Crystal record: CuY3N (Pm-3m)

CuY3N was built from MgY3N (Pm-3m; itself a constructed crystal) by replacing Mg by Cu.

How was it computed?
We optimised the atoms and lattice with plane-wave PBEsol in our DFT code, keeping the symmetry. For comparison we relaxed it with the hybrid HSE06 (our DFT code).

Computing times, on virtual CPUs of a shared AMD EPYC server
Method | k-points | One run
PBEsol (our DFT code) | 8×8×8 | 15 s on 1 CPU
r2SCAN (our DFT code) | 8×8×8 | 13 s on 1 CPU
TM (VASP) | 8×8×8 | not given
HSE06 (our DFT code) | 7×7×7 | 41 s on 4 CPUs
HSEsol (our DFT code) | 7×7×7 | 28 s on 4 CPUs
One run is the wall time to compute the 5-atom cell from scratch, at fixed geometry with those k-points, plus any analysis of its bands, orbitals and charges, which differs between methods.

A machine-learned potential finds that this structure, once disturbed, distorts and gains at least 128 meV per atom. The plasma energy is the unscreened one, from the bands' slopes on the Fermi surface, which was sampled on a fine grid of its own, and not on the k-mesh. It is not the plasmon's energy, which is shifted by transitions between bands. Among metals that have been measured, Drude fits to optical data mostly come within 10% of such values for simple and noble metals. They are up to about 40% lower for transition metals and their compounds, and lower still for strongly correlated ones. The product ρλ of resistivity and mean free path follows from the Fermi surface alone, which was sampled on a fine grid of its own, and not on the k-mesh. It assumes one mean free path λ for all electrons, and gives neither ρ nor λ by itself. The smaller it is, the less resistivity a thin film's or wire's surfaces add. As a guide to real films it is rough: among metals that have been measured, fits to resistivity against thickness match it for some, and are larger for most, at times tenfold. HSE06 tends to make a metal's bands too wide and its moments too large, so a GGA is often nearer to measurement.

Where are the atoms?
The crystal is cubic (Pm-3m). Its primitive cell in fractional coordinates:
a, b, c = 4.686, 4.686, 4.686 Å; α, β, γ = 90°, 90°, 90°
N 0.5 0.5 0.5
Cu 0 0 0
Y 0 0.5 0.5
Y 0.5 0 0.5
Y 0.5 0.5 0

What does the calculation predict?
Property | PBEsol | HSE06
Formation energy (eV/atom) | −0.689 | −0.691
Volume per atom (Å³) | 20.58 | 21.40
Drude plasma energy (mean over directions), in eV | 3.25 | n/a
Resistivity times mean free path, ρλ (mean over directions), in 10⁻¹⁶ Ω m² | 12.0 | n/a

It has no band gap in PBEsol, and the states at the Fermi level are mainly Y d. It has none in HSE06 or HSEsol either.

What is known of its stability?
At 0 K, PBEsol finds no imaginary vibration at the zone centre, though HSE06 finds it unstable against strain.